Relaxed crystal structures

LuAl7Si16O40(O2)4 (P1), relaxed in r2SCAN+rVV10:
{"group": "P1", "cell": {"a": 10.522, "b": 10.42, "c": 10.536, "alpha": 63.34, "beta": 60.28, "gamma": 84.43}, "sites": [["Lu", "1a", 0.0966, -0.0029, 0.5977], ["Al", "1a", 0.4232, 0.9986, 0.4002], ["Al", "1a", 0.0938, 0.0005, 0.091], ["Al", "1a", 0.4062, 0.9998, 0.906], ["Al", "1a", 0.5947, -0.0008, 0.5941], ["Al", "1a", 0.9011, 0.9993, 0.3988], ["Al", "1a", 0.5904, 0.0005, 0.0919], ["Al", "1a", 0.8973, 1.0018, 0.9212], ["Si", "1a", 0.1126, 0.3027, 0.611], ["Si", "1a", 0.3825, 0.7031, 0.3955], ["Si", "1a", 0.2107, 0.7052, 0.2216], ["Si", "1a", 0.2888, 0.298, 0.7785], ["Si", "1a", 0.1176, 0.2933, 0.1089], ["Si", "1a", 0.3884, 0.7018, 0.8961], ["Si", "1a", 0.2216, 0.6963, 0.7242], ["Si", "1a", 0.2982, 0.2981, 0.2737], ["Si", "1a", 0.6157, 0.2939, 0.6061], ["Si", "1a", 0.8832, 0.7037, 0.3938], ["Si", "1a", 0.7073, 0.7018, 0.2273], ["Si", "1a", 0.788, 0.299, 0.7766], ["Si", "1a", 0.6203, 0.2975, 0.103], ["Si", "1a", 0.8803, 0.7026, 0.9043], ["Si", "1a", 0.7161, 0.7043, 0.7219], ["Si", "1a", 0.7904, 0.2968, 0.2766], ["O", "1a", 0.0201, 0.9268, 0.4861], ["O", "1a", 0.4809, 0.0721, 0.497], ["O", "1a", 0.036, 0.6393, 0.325], ["O", "1a", 0.4644, 0.3604, 0.6721], ["O", "1a", 0.0556, 0.1293, 0.7121], ["O", "1a", 0.4338, 0.879, 0.3112], ["O", "1a", 0.2002, 0.3508, 0.4142], ["O", "1a", 0.2998, 0.6295, 0.5955], ["O", "1a", 0.2235, 0.3426, 0.6567], ["O", "1a", 0.2714, 0.6695, 0.3459], ["O", "1a", 0.2307, 0.8809, 0.1083], ["O", "1a", 0.2682, 0.1205, 0.8859], ["O", "1a", 0.0236, 0.9286, 1.0021], ["O", "1a", 0.468, 0.0704, 0.004], ["O", "1a", 0.0416, 0.6526, 0.8273], ["O", "1a", 0.4716, 0.3694, 0.1666], ["O", "1a", 0.0685, 0.1194, 0.1838], ["O", "1a", 0.4314, 0.879, 0.8113], ["O", "1a", 0.2019, 0.3616, 0.9095], ["O", "1a", 0.3038, 0.6387, 0.0947], ["O", "1a", 0.2268, 0.3303, 0.159], ["O", "1a", 0.2821, 0.6539, 0.8496], ["O", "1a", 0.2625, 0.8702, 0.606], ["O", "1a", 0.2954, 0.1243, 0.3686], ["O", "1a", 0.5461, 0.9331, 0.4857], ["O", "1a", 0.9678, 0.0729, 0.4862], ["O", "1a", 0.5329, 0.6356, 0.3297], ["O", "1a", 0.9617, 0.3724, 0.6662], ["O", "1a", 0.5675, 0.1179, 0.6892], ["O", "1a", 0.9297, 0.8794, 0.308], ["O", "1a", 0.6981, 0.3593, 0.4077], ["O", "1a", 0.8041, 0.6399, 0.5918], ["O", "1a", 0.7245, 0.3316, 0.6555], ["O", "1a", 0.7701, 0.6638, 0.3502], ["O", "1a", 0.7243, 0.8788, 0.1202], ["O", "1a", 0.7654, 0.1225, 0.8914], ["O", "1a", 0.5268, 0.9287, 0.9969], ["O", "1a", 0.9629, 0.0679, 0.0169], ["O", "1a", 0.5412, 0.6374, 0.8327], ["O", "1a", 0.966, 0.3603, 0.1743], ["O", "1a", 0.5764, 0.121, 0.1823], ["O", "1a", 0.9076, 0.8766, 0.8395], ["O", "1a", 0.6989, 0.3648, 0.9047], ["O", "1a", 0.7967, 0.631, 0.1032], ["O", "1a", 0.7314, 0.335, 0.1502], ["O", "1a", 0.7821, 0.6662, 0.8424], ["O", "1a", 0.7304, 0.8794, 0.6111], ["O", "1a", 0.7678, 0.1208, 0.3868]]}

Al7Si16AsO48 (P1), relaxed in r2SCAN+rVV10:
{"group": "P1", "cell": {"a": 10.377, "b": 10.274, "c": 10.39, "alpha": 63.84, "beta": 60.14, "gamma": 84.78}, "sites": [["As", "1a", 0.0705, 0, 0.57], ["Al", "1a", 0.4065, 1.0011, 0.4066], ["Al", "1a", 0.0907, -0.0008, 0.0979], ["Al", "1a", 0.4067, 0.9997, 0.9072], ["Al", "1a", 0.5972, 0.0008, 0.5906], ["Al", "1a", 0.921, 0.9998, 0.4217], ["Al", "1a", 0.5929, -0.0001, 0.0923], ["Al", "1a", 0.9072, 0.9979, 0.9074], ["Si", "1a", 0.1208, 0.2904, 0.6004], ["Si", "1a", 0.3798, 0.704, 0.3943], ["Si", "1a", 0.208, 0.7013, 0.2232], ["Si", "1a", 0.2903, 0.2954, 0.775], ["Si", "1a", 0.1202, 0.2984, 0.1011], ["Si", "1a", 0.3779, 0.7054, 0.8924], ["Si", "1a", 0.201, 0.7076, 0.7224], ["Si", "1a", 0.2922, 0.3016, 0.2674], ["Si", "1a", 0.6183, 0.2976, 0.6051], ["Si", "1a", 0.8821, 0.7065, 0.3969], ["Si", "1a", 0.7084, 0.7027, 0.2263], ["Si", "1a", 0.7923, 0.2962, 0.7754], ["Si", "1a", 0.6218, 0.2956, 0.1055], ["Si", "1a", 0.8734, 0.6992, 0.897], ["Si", "1a", 0.7044, 0.7005, 0.7262], ["Si", "1a", 0.7942, 0.2944, 0.2794], ["O", "1a", 0.0431, 0.8851, 0.5025], ["O", "1a", 0.4706, 0.073, 0.5033], ["O", "1a", 0.0313, 0.6357, 0.3245], ["O", "1a", 0.4657, 0.3651, 0.676], ["O", "1a", 0.0753, 0.1091, 0.6817], ["O", "1a", 0.429, 0.8811, 0.3117], ["O", "1a", 0.1951, 0.3614, 0.4014], ["O", "1a", 0.3006, 0.6425, 0.5937], ["O", "1a", 0.2384, 0.3266, 0.6425], ["O", "1a", 0.2673, 0.6607, 0.3507], ["O", "1a", 0.2301, 0.8788, 0.1123], ["O", "1a", 0.269, 0.1191, 0.8901], ["O", "1a", 0.0291, 0.9266, 0.9968], ["O", "1a", 0.4714, 0.0721, 0.0032], ["O", "1a", 0.0267, 0.6366, 0.8219], ["O", "1a", 0.4683, 0.3611, 0.1787], ["O", "1a", 0.0764, 0.1199, 0.1913], ["O", "1a", 0.4308, 0.8813, 0.8105], ["O", "1a", 0.1892, 0.3623, 0.9024], ["O", "1a", 0.3029, 0.6358, 0.0923], ["O", "1a", 0.2444, 0.3437, 0.1309], ["O", "1a", 0.2568, 0.6731, 0.8516], ["O", "1a", 0.2199, 0.8895, 0.6129], ["O", "1a", 0.2658, 0.1188, 0.3782], ["O", "1a", 0.5232, 0.9257, 0.5018], ["O", "1a", 0.9621, 0.1148, 0.5032], ["O", "1a", 0.5321, 0.6358, 0.3263], ["O", "1a", 0.9703, 0.3569, 0.6763], ["O", "1a", 0.5692, 0.1206, 0.6882], ["O", "1a", 0.9306, 0.8833, 0.316], ["O", "1a", 0.6963, 0.3637, 0.4052], ["O", "1a", 0.804, 0.6354, 0.5973], ["O", "1a", 0.7329, 0.3379, 0.6485], ["O", "1a", 0.7642, 0.6681, 0.3551], ["O", "1a", 0.7305, 0.8799, 0.1116], ["O", "1a", 0.7708, 0.1187, 0.8872], ["O", "1a", 0.5288, 0.9274, 0.9966], ["O", "1a", 0.9759, 0.074, -0.0029], ["O", "1a", 0.5281, 0.6367, 0.8171], ["O", "1a", 0.9697, 0.366, 0.1751], ["O", "1a", 0.5697, 0.1188, 0.1891], ["O", "1a", 0.9203, 0.8814, 0.8068], ["O", "1a", 0.6991, 0.3621, 0.9059], ["O", "1a", 0.8063, 0.6399, 0.0936], ["O", "1a", 0.7378, 0.3324, 0.1489], ["O", "1a", 0.7505, 0.6563, 0.8661], ["O", "1a", 0.7323, 0.8795, 0.6193], ["O", "1a", 0.7749, 0.1174, 0.3901]]}

TlAl7Si16O40(O2)4 (P1), relaxed in r2SCAN+rVV10:
{"group": "P1", "cell": {"a": 10.525, "b": 10.429, "c": 10.542, "alpha": 63.26, "beta": 60.3, "gamma": 84.32}, "sites": [["Tl", "1a", 0.1015, -0.0026, 0.6021], ["Al", "1a", 0.4266, 0.9984, 0.3983], ["Al", "1a", 0.0928, 0.0008, 0.0922], ["Al", "1a", 0.4053, 1.0003, 0.905], ["Al", "1a", 0.5963, -0.0006, 0.5935], ["Al", "1a", 0.9036, 0.9997, 0.4007], ["Al", "1a", 0.5895, 0.0008, 0.0908], ["Al", "1a", 0.8953, 1.0021, 0.9239], ["Si", "1a", 0.1128, 0.3034, 0.6112], ["Si", "1a", 0.3826, 0.7033, 0.3956], ["Si", "1a", 0.211, 0.7061, 0.2214], ["Si", "1a", 0.2881, 0.2987, 0.7786], ["Si", "1a", 0.1172, 0.2937, 0.1091], ["Si", "1a", 0.3901, 0.7017, 0.8965], ["Si", "1a", 0.2234, 0.6957, 0.7256], ["Si", "1a", 0.2975, 0.2965, 0.2739], ["Si", "1a", 0.615, 0.294, 0.6059], ["Si", "1a", 0.8837, 0.7047, 0.3936], ["Si", "1a", 0.7073, 0.7022, 0.2274], ["Si", "1a", 0.7874, 0.2993, 0.7761], ["Si", "1a", 0.6206, 0.2971, 0.1027], ["Si", "1a", 0.8818, 0.7039, 0.9032], ["Si", "1a", 0.718, 0.7047, 0.7217], ["Si", "1a", 0.7904, 0.2964, 0.277], ["O", "1a", 0.024, 0.9263, 0.4836], ["O", "1a", 0.4847, 0.0734, 0.4934], ["O", "1a", 0.0365, 0.64, 0.3249], ["O", "1a", 0.4637, 0.3604, 0.672], ["O", "1a", 0.0559, 0.1296, 0.7192], ["O", "1a", 0.4341, 0.879, 0.3109], ["O", "1a", 0.2006, 0.3468, 0.4163], ["O", "1a", 0.2999, 0.6305, 0.5955], ["O", "1a", 0.223, 0.3458, 0.6561], ["O", "1a", 0.2718, 0.6698, 0.3458], ["O", "1a", 0.2307, 0.8815, 0.1075], ["O", "1a", 0.2667, 0.121, 0.8852], ["O", "1a", 0.02, 0.9271, 1.0067], ["O", "1a", 0.4669, 0.0708, 0.0033], ["O", "1a", 0.0439, 0.6553, 0.8286], ["O", "1a", 0.4708, 0.3675, 0.1672], ["O", "1a", 0.0691, 0.1201, 0.1832], ["O", "1a", 0.4317, 0.8792, 0.8104], ["O", "1a", 0.2018, 0.3621, 0.9095], ["O", "1a", 0.3046, 0.6394, 0.0949], ["O", "1a", 0.2261, 0.3312, 0.1591], ["O", "1a", 0.2851, 0.6515, 0.8501], ["O", "1a", 0.2696, 0.8702, 0.6072], ["O", "1a", 0.2978, 0.1222, 0.3645], ["O", "1a", 0.5506, 0.9346, 0.4823], ["O", "1a", 0.9697, 0.077, 0.4839], ["O", "1a", 0.5331, 0.6354, 0.3305], ["O", "1a", 0.9613, 0.3721, 0.665], ["O", "1a", 0.5667, 0.1182, 0.689], ["O", "1a", 0.9303, 0.8798, 0.3096], ["O", "1a", 0.6978, 0.3595, 0.4075], ["O", "1a", 0.8038, 0.6399, 0.5918], ["O", "1a", 0.7231, 0.332, 0.6558], ["O", "1a", 0.7712, 0.6653, 0.3492], ["O", "1a", 0.7229, 0.8789, 0.1202], ["O", "1a", 0.7647, 0.1228, 0.8909], ["O", "1a", 0.5259, 0.9291, 0.9963], ["O", "1a", 0.9588, 0.066, 0.0223], ["O", "1a", 0.5433, 0.6378, 0.8344], ["O", "1a", 0.9656, 0.3611, 0.1735], ["O", "1a", 0.5774, 0.1209, 0.1807], ["O", "1a", 0.9044, 0.8784, 0.8402], ["O", "1a", 0.6995, 0.3651, 0.9043], ["O", "1a", 0.797, 0.6327, 0.1021], ["O", "1a", 0.7308, 0.3341, 0.1511], ["O", "1a", 0.786, 0.6654, 0.8405], ["O", "1a", 0.7317, 0.8797, 0.6122], ["O", "1a", 0.7694, 0.121, 0.3875]]}

Al7TaSi16O42(O2)3 (P1), no spin, relaxed in r2SCAN+rVV10:
{"group": "P1", "cell": {"a": 10.441, "b": 10.329, "c": 10.456, "alpha": 63.62, "beta": 60.09, "gamma": 84.68}, "sites": [["Ta", "1a", 0.0679, 0, 0.5672], ["Al", "1a", 0.411, 0.9976, 0.4067], ["Al", "1a", 0.0917, -0.0003, 0.0957], ["Al", "1a", 0.4068, 0.9996, 0.9071], ["Al", "1a", 0.5958, -0.0003, 0.5919], ["Al", "1a", 0.9143, 0.9993, 0.4146], ["Al", "1a", 0.5924, -0.0001, 0.0921], ["Al", "1a", 0.9057, 1.0013, 0.9104], ["Si", "1a", 0.1162, 0.2961, 0.6065], ["Si", "1a", 0.3814, 0.7022, 0.3942], ["Si", "1a", 0.2075, 0.7028, 0.224], ["Si", "1a", 0.291, 0.2961, 0.7762], ["Si", "1a", 0.1207, 0.296, 0.105], ["Si", "1a", 0.381, 0.7041, 0.8947], ["Si", "1a", 0.2105, 0.702, 0.7213], ["Si", "1a", 0.2949, 0.3038, 0.2699], ["Si", "1a", 0.6189, 0.2956, 0.6043], ["Si", "1a", 0.8807, 0.7072, 0.3959], ["Si", "1a", 0.7087, 0.7027, 0.2257], ["Si", "1a", 0.7903, 0.2982, 0.7758], ["Si", "1a", 0.621, 0.2956, 0.1052], ["Si", "1a", 0.8778, 0.6969, 0.9006], ["Si", "1a", 0.7087, 0.702, 0.726], ["Si", "1a", 0.7935, 0.2927, 0.2778], ["O", "1a", 0.0275, 0.8764, 0.5053], ["O", "1a", 0.4718, 0.07, 0.5035], ["O", "1a", 0.0312, 0.6382, 0.3265], ["O", "1a", 0.467, 0.363, 0.6722], ["O", "1a", 0.0634, 0.1194, 0.6919], ["O", "1a", 0.4316, 0.8791, 0.3114], ["O", "1a", 0.1987, 0.3601, 0.4067], ["O", "1a", 0.302, 0.6342, 0.594], ["O", "1a", 0.2313, 0.3325, 0.6503], ["O", "1a", 0.2691, 0.6635, 0.3486], ["O", "1a", 0.2298, 0.8798, 0.1119], ["O", "1a", 0.2696, 0.1193, 0.8886], ["O", "1a", 0.0282, 0.9292, 0.9968], ["O", "1a", 0.4707, 0.0714, 0.0035], ["O", "1a", 0.0333, 0.6382, 0.8262], ["O", "1a", 0.4705, 0.3645, 0.1757], ["O", "1a", 0.0772, 0.1176, 0.191], ["O", "1a", 0.4304, 0.8805, 0.8117], ["O", "1a", 0.197, 0.3612, 0.9059], ["O", "1a", 0.3003, 0.6367, 0.0945], ["O", "1a", 0.2382, 0.3411, 0.142], ["O", "1a", 0.2681, 0.6664, 0.8485], ["O", "1a", 0.2341, 0.8791, 0.6057], ["O", "1a", 0.2739, 0.1221, 0.3749], ["O", "1a", 0.5299, 0.9258, 0.4987], ["O", "1a", 0.9618, 0.1232, 0.4835], ["O", "1a", 0.5335, 0.6355, 0.3248], ["O", "1a", 0.9663, 0.3658, 0.6729], ["O", "1a", 0.5696, 0.1189, 0.6882], ["O", "1a", 0.9273, 0.8841, 0.3119], ["O", "1a", 0.699, 0.3602, 0.4052], ["O", "1a", 0.8002, 0.6378, 0.5957], ["O", "1a", 0.73, 0.3355, 0.651], ["O", "1a", 0.7657, 0.6671, 0.3531], ["O", "1a", 0.7299, 0.8798, 0.1119], ["O", "1a", 0.7692, 0.1208, 0.8889], ["O", "1a", 0.5285, 0.9279, 0.9966], ["O", "1a", 0.9723, 0.0734, 0.0037], ["O", "1a", 0.5325, 0.637, 0.8259], ["O", "1a", 0.9688, 0.3622, 0.1726], ["O", "1a", 0.57, 0.1189, 0.1883], ["O", "1a", 0.9182, 0.8781, 0.816], ["O", "1a", 0.6969, 0.3626, 0.9064], ["O", "1a", 0.8047, 0.6362, 0.0974], ["O", "1a", 0.736, 0.3325, 0.1488], ["O", "1a", 0.7631, 0.6578, 0.8584], ["O", "1a", 0.7323, 0.8808, 0.6193], ["O", "1a", 0.7712, 0.1155, 0.3868]]}

Al7SbSi16O42(O2)3 (P1), relaxed in r2SCAN+rVV10:
{"group": "P1", "cell": {"a": 10.435, "b": 10.306, "c": 10.45, "alpha": 63.68, "beta": 60.07, "gamma": 84.54}, "sites": [["Sb", "1a", 0.0704, 0.0003, 0.5699], ["Al", "1a", 0.4127, 1.001, 0.4042], ["Al", "1a", 0.0913, -0.0003, 0.0969], ["Al", "1a", 0.407, 0.9999, 0.9074], ["Al", "1a", 0.5965, 0.0004, 0.5914], ["Al", "1a", 0.9166, 0.9997, 0.4173], ["Al", "1a", 0.5927, 0.0001, 0.0923], ["Al", "1a", 0.9044, 0.9985, 0.9135], ["Si", "1a", 0.1193, 0.2949, 0.6032], ["Si", "1a", 0.3807, 0.7041, 0.3945], ["Si", "1a", 0.2084, 0.7032, 0.2237], ["Si", "1a", 0.2907, 0.2961, 0.7764], ["Si", "1a", 0.1194, 0.2972, 0.1038], ["Si", "1a", 0.3806, 0.7048, 0.8942], ["Si", "1a", 0.2062, 0.7037, 0.7237], ["Si", "1a", 0.2953, 0.3051, 0.2662], ["Si", "1a", 0.6185, 0.296, 0.6051], ["Si", "1a", 0.882, 0.7076, 0.3959], ["Si", "1a", 0.7081, 0.7018, 0.2281], ["Si", "1a", 0.7912, 0.2968, 0.7754], ["Si", "1a", 0.6224, 0.297, 0.104], ["Si", "1a", 0.8741, 0.6965, 0.9018], ["Si", "1a", 0.7075, 0.7017, 0.7255], ["Si", "1a", 0.7929, 0.293, 0.2789], ["O", "1a", 0.0333, 0.8774, 0.4976], ["O", "1a", 0.4695, 0.0704, 0.5058], ["O", "1a", 0.0325, 0.6381, 0.3263], ["O", "1a", 0.4662, 0.3638, 0.6735], ["O", "1a", 0.07, 0.1149, 0.6878], ["O", "1a", 0.4306, 0.8811, 0.3119], ["O", "1a", 0.199, 0.3602, 0.4044], ["O", "1a", 0.3003, 0.6392, 0.594], ["O", "1a", 0.2333, 0.3304, 0.6484], ["O", "1a", 0.2707, 0.6629, 0.3479], ["O", "1a", 0.2305, 0.8801, 0.1119], ["O", "1a", 0.2697, 0.1196, 0.8893], ["O", "1a", 0.0308, 0.9294, 0.9948], ["O", "1a", 0.4715, 0.0721, 0.0034], ["O", "1a", 0.0304, 0.6388, 0.8262], ["O", "1a", 0.4707, 0.3654, 0.1729], ["O", "1a", 0.0765, 0.1195, 0.1892], ["O", "1a", 0.4306, 0.8809, 0.812], ["O", "1a", 0.1944, 0.3629, 0.9044], ["O", "1a", 0.3014, 0.6367, 0.0939], ["O", "1a", 0.2391, 0.3429, 0.1382], ["O", "1a", 0.2647, 0.6698, 0.8495], ["O", "1a", 0.2282, 0.8842, 0.6104], ["O", "1a", 0.2758, 0.1231, 0.3723], ["O", "1a", 0.5248, 0.9244, 0.5029], ["O", "1a", 0.9539, 0.1228, 0.4898], ["O", "1a", 0.5326, 0.6361, 0.3282], ["O", "1a", 0.9678, 0.3611, 0.6735], ["O", "1a", 0.5692, 0.1193, 0.6887], ["O", "1a", 0.927, 0.8847, 0.3114], ["O", "1a", 0.6977, 0.361, 0.4061], ["O", "1a", 0.8015, 0.6369, 0.5958], ["O", "1a", 0.7295, 0.3359, 0.6518], ["O", "1a", 0.7671, 0.666, 0.3535], ["O", "1a", 0.7296, 0.8795, 0.1146], ["O", "1a", 0.7702, 0.1193, 0.8886], ["O", "1a", 0.5288, 0.9277, 0.9973], ["O", "1a", 0.976, 0.0754, -0.0019], ["O", "1a", 0.5312, 0.6365, 0.8233], ["O", "1a", 0.9678, 0.364, 0.1728], ["O", "1a", 0.572, 0.1198, 0.1878], ["O", "1a", 0.9158, 0.8778, 0.8185], ["O", "1a", 0.6997, 0.3625, 0.9054], ["O", "1a", 0.8024, 0.6362, 0.0982], ["O", "1a", 0.7353, 0.3344, 0.1493], ["O", "1a", 0.7587, 0.6571, 0.8608], ["O", "1a", 0.7306, 0.8798, 0.6194], ["O", "1a", 0.7705, 0.1156, 0.3865]]}

GaAl7Si16O40(O2)4 (P1), relaxed in r2SCAN+rVV10:
{"group": "P1", "cell": {"a": 10.452, "b": 10.34, "c": 10.468, "alpha": 63.63, "beta": 60.1, "gamma": 84.82}, "sites": [["Ga", "1a", 0.0949, 0.0003, 0.5943], ["Al", "1a", 0.4111, 0.9996, 0.4055], ["Al", "1a", 0.0932, 0.0004, 0.0926], ["Al", "1a", 0.4071, 0.9999, 0.9071], ["Al", "1a", 0.5933, -0.0001, 0.5929], ["Al", "1a", 0.906, 0.9997, 0.406], ["Al", "1a", 0.5926, 0.0002, 0.0922], ["Al", "1a", 0.9052, 1.0001, 0.9111], ["Si", "1a", 0.1193, 0.2988, 0.6058], ["Si", "1a", 0.3808, 0.7032, 0.3954], ["Si", "1a", 0.2082, 0.703, 0.2237], ["Si", "1a", 0.2924, 0.2981, 0.7767], ["Si", "1a", 0.1193, 0.2962, 0.1058], ["Si", "1a", 0.3818, 0.7029, 0.8958], ["Si", "1a", 0.2101, 0.7003, 0.7247], ["Si", "1a", 0.2938, 0.2984, 0.2752], ["Si", "1a", 0.6194, 0.296, 0.6051], ["Si", "1a", 0.8808, 0.7035, 0.3948], ["Si", "1a", 0.7075, 0.7019, 0.2246], ["Si", "1a", 0.7921, 0.2981, 0.776], ["Si", "1a", 0.6201, 0.297, 0.1041], ["Si", "1a", 0.8803, 0.7029, 0.8968], ["Si", "1a", 0.7091, 0.7026, 0.7234], ["Si", "1a", 0.792, 0.2974, 0.2762], ["O", "1a", 0.0257, 0.9264, 0.495], ["O", "1a", 0.4737, 0.072, 0.5017], ["O", "1a", 0.0322, 0.6366, 0.3247], ["O", "1a", 0.4687, 0.3634, 0.6753], ["O", "1a", 0.0678, 0.122, 0.6946], ["O", "1a", 0.4314, 0.8798, 0.3118], ["O", "1a", 0.1984, 0.3609, 0.4071], ["O", "1a", 0.3027, 0.6352, 0.595], ["O", "1a", 0.2344, 0.3372, 0.6489], ["O", "1a", 0.2654, 0.6663, 0.3517], ["O", "1a", 0.23, 0.88, 0.1112], ["O", "1a", 0.2702, 0.1207, 0.8878], ["O", "1a", 0.0272, 0.928, 0.9988], ["O", "1a", 0.4713, 0.0718, 0.003], ["O", "1a", 0.0331, 0.6385, 0.8252], ["O", "1a", 0.4697, 0.3655, 0.1731], ["O", "1a", 0.0697, 0.1199, 0.1872], ["O", "1a", 0.4303, 0.8799, 0.812], ["O", "1a", 0.1986, 0.3632, 0.9062], ["O", "1a", 0.3031, 0.6372, 0.0951], ["O", "1a", 0.2338, 0.3344, 0.1498], ["O", "1a", 0.2673, 0.6627, 0.8528], ["O", "1a", 0.2373, 0.8775, 0.6108], ["O", "1a", 0.2768, 0.1215, 0.3828], ["O", "1a", 0.5321, 0.9289, 0.4946], ["O", "1a", 0.9695, 0.0734, 0.4994], ["O", "1a", 0.5315, 0.6355, 0.3256], ["O", "1a", 0.968, 0.3662, 0.6738], ["O", "1a", 0.5694, 0.1193, 0.6882], ["O", "1a", 0.9301, 0.8801, 0.3113], ["O", "1a", 0.6975, 0.3623, 0.4058], ["O", "1a", 0.8026, 0.6372, 0.5941], ["O", "1a", 0.7346, 0.3335, 0.6486], ["O", "1a", 0.7656, 0.6652, 0.3517], ["O", "1a", 0.7285, 0.8792, 0.1134], ["O", "1a", 0.77, 0.121, 0.8891], ["O", "1a", 0.5284, 0.9283, 0.9966], ["O", "1a", 0.9696, 0.0711, 0.0068], ["O", "1a", 0.5329, 0.6358, 0.8265], ["O", "1a", 0.9682, 0.3636, 0.1751], ["O", "1a", 0.5713, 0.1202, 0.1866], ["O", "1a", 0.9254, 0.8794, 0.8185], ["O", "1a", 0.6978, 0.3636, 0.9048], ["O", "1a", 0.8012, 0.6355, 0.0963], ["O", "1a", 0.735, 0.3346, 0.1479], ["O", "1a", 0.7676, 0.6655, 0.8503], ["O", "1a", 0.7293, 0.8793, 0.6116], ["O", "1a", 0.7699, 0.1204, 0.3878]]}

BiAl7Si16O42(O2)3 (P1), relaxed in r2SCAN+rVV10:
{"group": "P1", "cell": {"a": 10.472, "b": 10.33, "c": 10.488, "alpha": 63.58, "beta": 60.05, "gamma": 84.37}, "sites": [["Bi", "1a", 0.0677, 0.0007, 0.5671], ["Al", "1a", 0.4154, 1.0015, 0.4027], ["Al", "1a", 0.0922, 0.0001, 0.0951], ["Al", "1a", 0.4073, 1.0001, 0.9073], ["Al", "1a", 0.5951, 0.0002, 0.5921], ["Al", "1a", 0.9116, 0.9997, 0.412], ["Al", "1a", 0.5926, 0.0004, 0.0923], ["Al", "1a", 0.903, 0.9986, 0.9162], ["Si", "1a", 0.1182, 0.2964, 0.605], ["Si", "1a", 0.381, 0.7045, 0.3949], ["Si", "1a", 0.2093, 0.7043, 0.2234], ["Si", "1a", 0.2905, 0.2965, 0.7769], ["Si", "1a", 0.1181, 0.2966, 0.105], ["Si", "1a", 0.3821, 0.7047, 0.8947], ["Si", "1a", 0.2092, 0.703, 0.7239], ["Si", "1a", 0.2975, 0.3067, 0.2646], ["Si", "1a", 0.6181, 0.295, 0.6053], ["Si", "1a", 0.8822, 0.7074, 0.3947], ["Si", "1a", 0.7076, 0.7013, 0.2289], ["Si", "1a", 0.7907, 0.2968, 0.7752], ["Si", "1a", 0.6223, 0.2981, 0.1023], ["Si", "1a", 0.8735, 0.6957, 0.9048], ["Si", "1a", 0.7093, 0.7024, 0.7243], ["Si", "1a", 0.7912, 0.2932, 0.2779], ["O", "1a", 0.0283, 0.8735, 0.4898], ["O", "1a", 0.4701, 0.0703, 0.5055], ["O", "1a", 0.034, 0.6395, 0.3266], ["O", "1a", 0.4659, 0.3628, 0.6726], ["O", "1a", 0.0666, 0.1176, 0.6944], ["O", "1a", 0.4315, 0.8812, 0.3116], ["O", "1a", 0.2004, 0.3572, 0.4067], ["O", "1a", 0.2991, 0.6376, 0.5944], ["O", "1a", 0.2303, 0.333, 0.6513], ["O", "1a", 0.2728, 0.6646, 0.346], ["O", "1a", 0.2309, 0.8809, 0.1113], ["O", "1a", 0.2699, 0.1199, 0.8885], ["O", "1a", 0.0306, 0.9299, 0.9953], ["O", "1a", 0.4714, 0.0721, 0.0034], ["O", "1a", 0.0325, 0.6429, 0.8272], ["O", "1a", 0.472, 0.3695, 0.1672], ["O", "1a", 0.0753, 0.1192, 0.1879], ["O", "1a", 0.4304, 0.8808, 0.8124], ["O", "1a", 0.1967, 0.3627, 0.9056], ["O", "1a", 0.3012, 0.6375, 0.0941], ["O", "1a", 0.2341, 0.3423, 0.1432], ["O", "1a", 0.2691, 0.6676, 0.8484], ["O", "1a", 0.2359, 0.8823, 0.6081], ["O", "1a", 0.2851, 0.1266, 0.3638], ["O", "1a", 0.5267, 0.925, 0.5018], ["O", "1a", 0.9443, 0.1271, 0.4827], ["O", "1a", 0.5326, 0.6361, 0.3304], ["O", "1a", 0.9664, 0.3634, 0.6708], ["O", "1a", 0.5689, 0.1186, 0.689], ["O", "1a", 0.9252, 0.8848, 0.3084], ["O", "1a", 0.6979, 0.3593, 0.4069], ["O", "1a", 0.8003, 0.638, 0.5941], ["O", "1a", 0.7275, 0.3343, 0.6535], ["O", "1a", 0.7694, 0.6641, 0.3518], ["O", "1a", 0.7286, 0.8791, 0.1172], ["O", "1a", 0.7696, 0.1196, 0.8895], ["O", "1a", 0.5289, 0.928, 0.9974], ["O", "1a", 0.9749, 0.0751, 0.0001], ["O", "1a", 0.5333, 0.637, 0.8258], ["O", "1a", 0.9659, 0.3629, 0.171], ["O", "1a", 0.5739, 0.1207, 0.1862], ["O", "1a", 0.9085, 0.8753, 0.8289], ["O", "1a", 0.7005, 0.3631, 0.9043], ["O", "1a", 0.7984, 0.6327, 0.1015], ["O", "1a", 0.7329, 0.3361, 0.1494], ["O", "1a", 0.7644, 0.6581, 0.8559], ["O", "1a", 0.7298, 0.8802, 0.6178], ["O", "1a", 0.7675, 0.1156, 0.384]]}
